Relaxed structures from a DFT study of the etch step (*Ge)(*GeH)(*Si)Si(OH) + H2O(g) + H2O(g) → (*Ge)(*GeH)Si(OH)2 + *SiH + H2O(g) (H2O breaking the Si-Si back bond, with a second H2O as the proton's relay) on Si0.5Ge0.5(100)-(2×1), with one H on each dimer atom

They can include metastable forms, forms that only their symmetry keeps from distorting, and reference structures, such as a clean host or a free molecule. Many lattices were held, and may come from another functional. Learned potentials proposed many of the starting structures, and made any amorphous part.

A slab (28 Ge, 26 H, 2 O and 28 Si atoms), relaxed in r2SCAN+rVV10 with the first 32 atoms held:
84
Lattice="11.0667 0 0 0 11.0667 0 0 0 27.5" pbc="T T F"
H 3.598 0.842 6.015
H 9.121 0.841 6.006
H 4.704 1.916 6.021
H 10.257 1.954 6.036
H 0.807 3.582 6.037
H 6.372 3.599 6.017
H 1.93 4.685 6.029
H 7.483 4.721 6.046
H 9.133 6.326 6.044
H 3.584 6.371 6
H 4.724 7.488 6.036
H 10.237 7.505 6.044
H 0.831 9.102 6.049
H 6.342 9.119 6.042
H 1.928 10.234 6.017
H 7.467 10.225 6.018
Ge 2.767 0 6.959
Ge 8.3 0 6.959
Si 0 2.767 6.959
Ge 5.533 2.767 6.959
Ge 2.767 5.533 6.959
Si 8.3 5.533 6.959
Si 0 8.3 6.959
Si 5.533 8.3 6.959
Si 1.383 1.383 8.343
Ge 6.917 1.383 8.343
Si 4.15 4.15 8.343
Ge 9.683 4.15 8.343
Si 1.383 6.917 8.343
Si 6.917 6.917 8.343
Ge 4.15 9.683 8.343
Ge 9.683 9.683 8.343
Si 5.536 0.011 9.71
Si 2.729 2.808 9.686
Si 0.072 5.504 9.714
Ge 5.53 5.53 9.726
Ge 2.753 8.267 9.744
Si 8.263 8.293 9.681
Ge 11.06 0.047 9.763
Ge 8.322 2.741 9.794
Ge 4.128 1.413 11.03
Ge 9.672 6.886 10.986
Si 1.394 9.694 11.049
Si 6.911 4.151 11.08
Ge 6.912 9.699 11.114
Si 9.71 1.404 11.234
Si 1.395 4.126 11.171
Ge 4.159 6.906 11.237
Si 8.272 5.525 12.348
Si 2.751 11.051 12.347
Ge 11.062 8.307 12.367
Ge 5.544 2.794 12.467
Si 0.023 2.769 12.585
Si 5.526 8.379 12.563
Ge 8.336 11.04 12.623
Ge 2.779 5.467 12.705
Si 7.026 6.971 13.702
Si 1.411 1.251 13.798
Si 4.064 9.772 13.821
Ge 9.598 4.23 13.874
Si 9.779 9.597 13.904
Ge 6.838 1.371 13.97
Ge 1.28 6.968 13.953
Ge 4.247 4.035 14.141
H 6.117 6.077 14.48
Si 4.965 0.411 15.136
Ge 8.786 7.792 15.116
Ge 2.255 8.87 15.128
Si 0.487 10.577 15.068
Ge 3.18 2.084 15.157
Si 10.498 6.046 15.154
Ge 7.915 3.131 15.271
Si 5.882 4.273 15.983
H 6.143 6.47 16.472
H 8.295 8.169 16.534
H 0.144 11.004 16.456
H 5.303 11.016 16.513
H 2.689 2.359 16.597
H 8.578 2.582 16.557
H 10.817 5.658 16.559
H 2.676 8.549 16.581
O 5.929 5.637 16.901
O 5.411 3.136 17.084
H 4.888 3.449 17.829

A slab (28 Ge, 26 H, 2 O and 28 Si atoms), relaxed in r2SCAN+rVV10 with the first 32 atoms held:
84
Lattice="11.0667 0 0 0 11.0667 0 0 0 27.5" pbc="T T F"
H 3.598 0.842 6.015
H 9.121 0.841 6.005
H 4.704 1.916 6.021
H 10.257 1.954 6.036
H 0.807 3.582 6.037
H 6.372 3.599 6.017
H 1.93 4.685 6.029
H 7.483 4.721 6.046
H 9.133 6.326 6.044
H 3.584 6.371 6
H 4.724 7.489 6.036
H 10.237 7.505 6.044
H 0.831 9.102 6.049
H 6.342 9.119 6.042
H 1.928 10.234 6.017
H 7.467 10.225 6.018
Ge 2.767 0 6.959
Ge 8.3 0 6.959
Si 0 2.767 6.959
Ge 5.533 2.767 6.959
Ge 2.767 5.533 6.959
Si 8.3 5.533 6.959
Si 0 8.3 6.959
Si 5.533 8.3 6.959
Si 1.383 1.383 8.343
Ge 6.917 1.383 8.343
Si 4.15 4.15 8.343
Ge 9.683 4.15 8.343
Si 1.383 6.917 8.343
Si 6.917 6.917 8.343
Ge 4.15 9.683 8.343
Ge 9.683 9.683 8.343
Si 5.537 0.01 9.711
Si 2.729 2.808 9.686
Si 0.074 5.503 9.712
Ge 5.529 5.53 9.725
Ge 2.754 8.266 9.744
Si 8.263 8.293 9.679
Ge 11.061 0.047 9.761
Ge 8.321 2.742 9.794
Ge 4.128 1.415 11.029
Ge 9.675 6.886 10.981
Si 1.392 9.691 11.047
Si 6.915 4.157 11.078
Ge 6.911 9.695 11.115
Si 9.71 1.401 11.231
Si 1.395 4.125 11.171
Ge 4.16 6.906 11.238
Si 8.273 5.536 12.344
Si 2.752 11.047 12.342
Ge 11.059 8.306 12.365
Ge 5.543 2.804 12.461
Si 0.021 2.768 12.583
Si 5.536 8.368 12.567
Ge 8.344 11.03 12.62
Ge 2.776 5.47 12.705
Si 7.015 6.949 13.72
Si 1.402 1.238 13.79
Si 4.056 9.754 13.813
Ge 6.844 1.376 13.949
Ge 9.598 4.235 13.867
Si 9.768 9.578 13.91
Ge 1.274 6.967 13.952
Ge 4.242 4.035 14.14
H 6.099 6.026 14.439
Si 4.963 0.41 15.093
Ge 3.167 2.083 15.138
Ge 8.764 7.779 15.132
Ge 2.25 8.867 15.13
Si 0.478 10.568 15.066
Si 10.492 6.047 15.156
Ge 7.9 3.145 15.257
Si 5.869 4.296 15.979
H 8.553 2.583 16.547
H 8.303 8.176 16.548
H 0.14 11.004 16.453
H 5.308 11.065 16.492
H 2.713 2.34 16.593
H 10.823 5.649 16.555
H 2.675 8.548 16.582
O 5.989 5.759 16.729
H 5.342 2.397 17.149
O 5.36 3.354 17.245
H 5.872 5.682 17.683
